Relaxed structures: R-3c AlF3(11-20) on Fm-3m PbSe(110)

3 cells of AlF3(11-20) on 4 of PbSe(110), with [1-102] along [1-10]; the film is strained by +4.6% and −1.5% in the plane and +1.0% along its normal. The learned potential PET-MAD placed the film on the substrate, for up to three pairs of terminations. DFT then relaxed up to 6 Å on each side of the interface, with the rest of the substrate held and the rest of the film rigid, and the same atoms of each slab alone.

The interface (48 Al, 144 F, 44 Pb and 44 Se atoms), relaxed in r2SCAN+rVV10:
280
Lattice="8.6904 0 0 0 12.2901 0 0 0 56" pbc="T T F"
Pb 0.002 0.197 6.611
Pb 4.347 0.197 6.611
Se 4.342 2.986 6.573
Se 8.687 2.986 6.573
Pb 0.002 6.342 6.611
Pb 4.347 6.342 6.611
Se 4.342 9.132 6.573
Se 8.687 9.132 6.573
Pb 2.17 3.083 8.516
Pb 6.515 3.083 8.516
Se 2.174 6.138 8.541
Se 6.519 6.138 8.541
Pb 2.17 9.228 8.516
Pb 6.515 9.228 8.516
Se 2.174 12.283 8.541
Se 6.519 12.283 8.541
Pb 0.001 0.026 10.924
Pb 4.347 0.026 10.924
Se 0.002 3.039 10.925
Se 4.347 3.039 10.925
Pb 0.001 6.171 10.924
Pb 4.347 6.171 10.924
Se 0.002 9.184 10.925
Se 4.347 9.184 10.925
Se 2.173 0 13.006
Se 6.518 0 13.006
Pb 2.173 3.072 13.006
Pb 6.518 3.072 13.006
Se 2.173 6.145 13.006
Se 6.518 6.145 13.006
Pb 2.173 9.217 13.006
Pb 6.518 9.217 13.006
Pb 0 0 15.179
Pb 4.345 0 15.179
Se 0 3.072 15.179
Se 4.345 3.072 15.179
Pb 0 6.145 15.179
Pb 4.345 6.145 15.179
Se 0 9.217 15.179
Se 4.345 9.217 15.179
Se 2.173 0 17.352
Se 6.518 0 17.352
Pb 2.173 3.072 17.352
Pb 6.518 3.072 17.352
Se 2.173 6.145 17.352
Se 6.518 6.145 17.352
Pb 2.173 9.217 17.352
Pb 6.518 9.217 17.352
Pb 0 0 19.524
Pb 4.345 0 19.524
Se 0 3.072 19.524
Se 4.345 3.072 19.524
Pb 0 6.145 19.524
Pb 4.345 6.145 19.524
Se 0 9.217 19.524
Se 4.345 9.217 19.524
Se 2.173 0 21.697
Se 6.518 0 21.697
Pb 2.173 3.072 21.697
Pb 6.518 3.072 21.697
Se 2.173 6.145 21.697
Se 6.518 6.145 21.697
Pb 2.173 9.217 21.697
Pb 6.518 9.217 21.697
Pb 4.348 0 23.813
Pb 4.331 6.101 23.811
Pb 0 6.165 23.796
Se 0.059 9.219 23.84
Pb 8.677 12.282 23.783
Se 4.303 3.07 23.859
Se 8.613 3.054 23.897
Se 4.417 9.221 23.998
Se 2.244 6.13 25.99
Se 6.454 6.125 25.962
Pb 6.536 9.241 26.006
Se 2.262 12.235 26.015
Se 6.463 12.282 26.031
Pb 2.025 3.133 26.203
Pb 6.428 3.102 26.204
Pb 2.192 9.283 26.576
Pb 8.674 6.136 27.796
Pb 0.029 0.123 27.864
Pb 4.304 0.028 28.152
Se 4.072 2.919 28.298
Se 8.552 3.344 28.301
Pb 4.351 6.153 28.268
Se 4.621 9.28 28.252
Se 0.27 9.742 28.843
F 2.052 5.536 29.427
F 6.666 6.833 29.415
F 2.084 0.017 29.642
F 6.641 0.199 29.556
F 4.957 4.797 30.336
F 3.67 7.46 30.333
F 8.671 6.113 30.632
F 2.865 10.055 30.644
F 5.912 2.26 30.674
Al 1.421 11.133 30.744
Al 4.389 3.236 30.852
Al 4.263 8.984 30.898
Al 7.148 1.009 30.962
Al 1.493 5.184 30.993
Al 7.163 7.039 31.023
F 8.632 12.282 31.011
F 2.733 3.946 31.226
F 5.884 8.227 31.305
F 3.721 1.721 31.759
F 5.007 10.463 31.772
F 7.968 2.27 31.872
F 6.623 5.732 32.012
F 2.046 6.468 32.011
F 0.787 9.954 31.955
F 0.553 4.343 32.244
F 8.13 7.889 32.225
F 2.196 12 32.181
F 6.383 0.233 32.301
F 5.01 3.706 32.506
F 3.587 8.528 32.525
F 1.469 2.059 32.983
F 4.332 6.112 33.015
F 7.214 10.18 32.987
Al 2.889 0.987 33.229
Al 5.739 11.157 33.293
Al 8.685 3.011 33.351
Al 5.737 5.042 33.41
Al 2.907 7.151 33.42
Al 8.688 9.198 33.357
F 4.297 12.196 33.579
F 7.21 3.992 33.717
F 1.438 8.172 33.764
F 8.072 1.649 34.349
F 3.534 2.288 34.341
F 5.14 9.84 34.344
F 2.269 5.758 34.375
F 6.389 6.411 34.383
F 0.556 10.535 34.394
F 2.063 0.239 34.709
F 7.82 8.446 34.743
F 6.554 11.927 34.749
F 0.814 3.738 34.761
F 4.95 4.409 34.866
F 3.707 7.773 34.871
F 5.795 2.01 35.39
F 8.676 6.09 35.397
F 2.883 10.178 35.386
Al 7.229 0.97 35.797
Al 4.331 3.015 35.795
Al 1.435 5.066 35.797
Al 7.227 7.112 35.795
Al 4.332 9.163 35.797
Al 1.434 11.209 35.795
F 2.883 4.045 36.208
F 5.78 8.141 36.208
F 8.677 12.238 36.208
F 3.732 1.633 36.786
F 7.827 2.345 36.788
F 6.628 5.73 36.786
F 2.034 6.441 36.788
F 0.835 9.826 36.786
F 4.931 10.538 36.788
F 6.378 0.296 37.222
F 5.177 3.693 37.225
F 0.585 4.393 37.222
F 8.074 7.79 37.225
F 3.482 8.49 37.222
F 2.28 11.886 37.225
F 1.438 1.995 37.808
F 4.335 6.092 37.808
F 7.232 10.189 37.808
Al 2.883 0.97 38.218
Al 8.676 3.015 38.217
Al 5.78 5.066 38.218
Al 2.882 7.112 38.217
Al 8.677 9.163 38.218
Al 5.779 11.209 38.217
F 7.228 4.045 38.629
F 1.435 8.141 38.629
F 4.332 12.238 38.629
F 8.077 1.633 39.207
F 3.482 2.345 39.209
F 2.283 5.73 39.207
F 6.379 6.441 39.209
F 5.18 9.826 39.207
F 0.585 10.538 39.209
F 2.033 0.296 39.644
F 0.832 3.693 39.646
F 4.93 4.393 39.644
F 3.729 7.79 39.646
F 7.827 8.49 39.644
F 6.625 11.886 39.646
F 5.784 1.995 40.229
F 8.681 6.092 40.229
F 2.887 10.189 40.229
Al 7.229 0.97 40.64
Al 4.331 3.015 40.638
Al 1.435 5.066 40.64
Al 7.227 7.112 40.638
Al 4.332 9.163 40.64
Al 1.434 11.209 40.638
F 2.883 4.045 41.051
F 5.78 8.141 41.051
F 8.677 12.238 41.051
F 3.732 1.633 41.629
F 7.827 2.345 41.63
F 6.628 5.73 41.629
F 2.034 6.441 41.63
F 0.835 9.826 41.629
F 4.931 10.538 41.63
F 6.378 0.296 42.065
F 5.177 3.693 42.068
F 0.585 4.393 42.065
F 8.074 7.79 42.068
F 3.482 8.49 42.065
F 2.28 11.886 42.068
F 1.438 1.995 42.65
F 4.335 6.092 42.65
F 7.232 10.189 42.65
Al 2.883 0.97 43.061
Al 8.676 3.015 43.06
Al 5.78 5.066 43.061
Al 2.882 7.112 43.06
Al 8.677 9.163 43.061
Al 5.779 11.209 43.06
F 7.228 4.045 43.472
F 1.435 8.141 43.472
F 4.332 12.238 43.472
F 8.045 1.648 44.053
F 3.517 2.337 44.056
F 2.251 5.745 44.053
F 6.413 6.434 44.056
F 5.148 9.841 44.053
F 0.62 10.53 44.056
F 2.072 0.297 44.516
F 0.792 3.691 44.514
F 4.969 4.394 44.516
F 3.689 7.787 44.514
F 7.866 8.491 44.516
F 6.586 11.884 44.514
F 5.775 1.993 45.135
F 8.672 6.09 45.135
F 2.879 10.186 45.135
Al 7.22 0.95 45.499
Al 4.335 3.039 45.501
Al 1.427 5.046 45.499
Al 7.232 7.136 45.501
Al 4.323 9.143 45.499
Al 1.438 11.233 45.501
F 2.878 4.041 45.849
F 5.775 8.138 45.849
F 8.672 12.235 45.849
F 3.737 1.702 46.508
F 7.827 2.291 46.499
F 6.633 5.798 46.508
F 2.034 6.387 46.499
F 0.84 9.895 46.508
F 4.931 10.484 46.499
F 6.475 0.282 47.01
F 5.084 3.705 47.011
F 0.681 4.378 47.01
F 7.981 7.802 47.011
F 3.578 8.475 47.01
F 2.188 11.899 47.011
F 1.438 2 47.361
F 4.335 6.096 47.361
F 7.232 10.193 47.361
Al 2.886 0.995 47.88
Al 8.673 2.991 47.878
Al 5.783 5.091 47.88
Al 2.879 7.088 47.878
Al 8.68 9.188 47.88
Al 5.776 11.184 47.878
F 7.231 4.046 48.168
F 1.437 8.143 48.168
F 4.334 12.239 48.168
F 2.897 1.611 49.399
F 8.64 2.355 49.389
F 5.793 5.708 49.399
F 2.846 6.452 49.389
F 0 9.804 49.399
F 5.743 10.549 49.389

The strained slab of R-3c AlF3(11-20) alone (48 Al and 144 F atoms), relaxed in r2SCAN+rVV10:
192
Lattice="8.6904 0 0 0 12.2901 0 0 0 33.6" pbc="T T F"
F 4.381 3.724 6.915
F 4.264 8.425 6.933
F 7.067 0.087 7.014
F 1.294 4.243 6.97
F 7.35 7.906 6.951
F 1.589 12.078 7.007
F 5.789 1.986 8.096
F 8.681 6.095 8.105
F 2.876 10.194 8.1
Al 7.211 0.918 8.421
Al 4.337 3.031 8.396
Al 1.419 5.018 8.407
Al 7.245 7.161 8.405
Al 4.328 9.146 8.4
Al 1.454 11.262 8.422
F 2.891 4.041 8.913
F 5.781 8.15 8.917
F 8.677 12.235 8.938
F 2.136 6.42 9.25
F 3.636 1.643 9.26
F 7.938 2.323 9.25
F 6.531 5.766 9.256
F 0.729 9.86 9.252
F 5.034 10.533 9.264
F 6.374 0.267 9.818
F 5.183 3.742 9.764
F 0.586 4.348 9.799
F 8.072 7.837 9.796
F 3.479 8.442 9.766
F 2.295 11.912 9.818
F 1.434 1.988 10.434
F 4.331 6.09 10.425
F 7.229 10.193 10.431
Al 2.892 0.986 10.782
Al 8.671 2.994 10.769
Al 5.783 5.082 10.768
Al 2.88 7.098 10.766
Al 8.684 9.186 10.772
Al 5.774 11.195 10.784
F 7.219 4.026 11.121
F 1.444 8.149 11.126
F 4.331 12.233 11.161
F 8.04 1.644 11.756
F 3.526 2.348 11.753
F 2.243 5.745 11.753
F 6.421 6.44 11.753
F 5.143 9.831 11.753
F 0.624 10.54 11.757
F 2.07 0.289 12.226
F 0.791 3.699 12.218
F 4.959 4.379 12.214
F 3.701 7.795 12.218
F 7.868 8.475 12.217
F 6.602 11.879 12.232
F 5.783 1.993 12.811
F 8.678 6.088 12.817
F 2.884 10.185 12.814
Al 7.231 0.968 13.21
Al 4.333 3.013 13.209
Al 1.438 5.065 13.21
Al 7.23 7.11 13.209
Al 4.334 9.162 13.21
Al 1.436 11.207 13.209
F 2.886 4.043 13.621
F 5.783 8.14 13.621
F 8.679 12.236 13.621
F 3.734 1.631 14.199
F 7.83 2.343 14.201
F 6.631 5.728 14.199
F 2.036 6.44 14.201
F 0.837 9.825 14.199
F 4.933 10.537 14.201
F 6.381 0.295 14.635
F 5.179 3.691 14.638
F 0.587 4.391 14.635
F 8.076 7.788 14.638
F 3.484 8.488 14.635
F 2.283 11.884 14.638
F 1.441 1.994 15.221
F 4.338 6.09 15.221
F 7.235 10.187 15.221
Al 2.886 0.968 15.631
Al 8.678 3.013 15.63
Al 5.783 5.065 15.631
Al 2.885 7.11 15.63
Al 8.68 9.162 15.631
Al 5.782 11.207 15.63
F 7.231 4.043 16.042
F 1.437 8.14 16.042
F 4.334 12.236 16.042
F 8.079 1.631 16.621
F 3.485 2.343 16.622
F 2.286 5.728 16.621
F 6.382 6.44 16.622
F 5.182 9.825 16.621
F 0.588 10.537 16.622
F 2.036 0.295 17.057
F 0.834 3.691 17.059
F 4.933 4.391 17.057
F 3.731 7.788 17.059
F 7.829 8.488 17.057
F 6.628 11.884 17.059
F 5.786 1.994 17.642
F 8.683 6.09 17.642
F 2.889 10.187 17.642
Al 7.231 0.968 18.053
Al 4.333 3.013 18.051
Al 1.438 5.065 18.053
Al 7.23 7.11 18.051
Al 4.334 9.162 18.053
Al 1.436 11.207 18.051
F 2.886 4.043 18.464
F 5.783 8.14 18.464
F 8.679 12.236 18.464
F 3.734 1.631 19.042
F 7.83 2.343 19.044
F 6.631 5.728 19.042
F 2.036 6.44 19.044
F 0.837 9.825 19.042
F 4.933 10.537 19.044
F 6.381 0.295 19.478
F 5.179 3.691 19.481
F 0.587 4.391 19.478
F 8.076 7.788 19.481
F 3.484 8.488 19.478
F 2.283 11.884 19.481
F 1.441 1.994 20.064
F 4.338 6.09 20.064
F 7.235 10.187 20.064
Al 2.886 0.968 20.474
Al 8.678 3.013 20.473
Al 5.783 5.065 20.474
Al 2.885 7.11 20.473
Al 8.68 9.162 20.474
Al 5.782 11.207 20.473
F 7.231 4.043 20.885
F 1.437 8.14 20.885
F 4.334 12.236 20.885
F 8.047 1.646 21.467
F 3.519 2.335 21.47
F 2.254 5.743 21.467
F 6.416 6.432 21.47
F 5.151 9.84 21.467
F 0.622 10.529 21.47
F 2.075 0.296 21.929
F 0.795 3.689 21.927
F 4.971 4.392 21.929
F 3.692 7.786 21.927
F 7.868 8.489 21.929
F 6.588 11.882 21.927
F 5.778 1.991 22.548
F 8.675 6.088 22.548
F 2.881 10.184 22.548
Al 7.223 0.948 22.912
Al 4.338 3.038 22.915
Al 1.429 5.045 22.912
Al 7.234 7.134 22.915
Al 4.326 9.142 22.912
Al 1.441 11.231 22.915
F 2.881 4.04 23.262
F 5.778 8.136 23.262
F 8.675 12.233 23.262
F 3.739 1.7 23.921
F 7.83 2.289 23.912
F 6.636 5.797 23.921
F 2.036 6.386 23.912
F 0.842 9.893 23.921
F 4.933 10.482 23.912
F 6.478 0.28 24.423
F 5.087 3.704 24.424
F 0.684 4.377 24.423
F 7.984 7.8 24.424
F 3.581 8.473 24.423
F 2.19 11.897 24.424
F 1.441 1.998 24.775
F 4.337 6.095 24.775
F 7.234 10.191 24.775
Al 2.889 0.993 25.294
Al 8.675 2.989 25.291
Al 5.785 5.09 25.294
Al 2.882 7.086 25.291
Al 8.682 9.186 25.294
Al 5.779 11.183 25.291
F 7.233 4.045 25.581
F 1.44 8.141 25.581
F 4.337 12.238 25.581
F 2.899 1.609 26.812
F 8.642 2.353 26.802
F 5.796 5.706 26.812
F 2.849 6.45 26.802
F 0.002 9.803 26.812
F 5.745 10.547 26.802
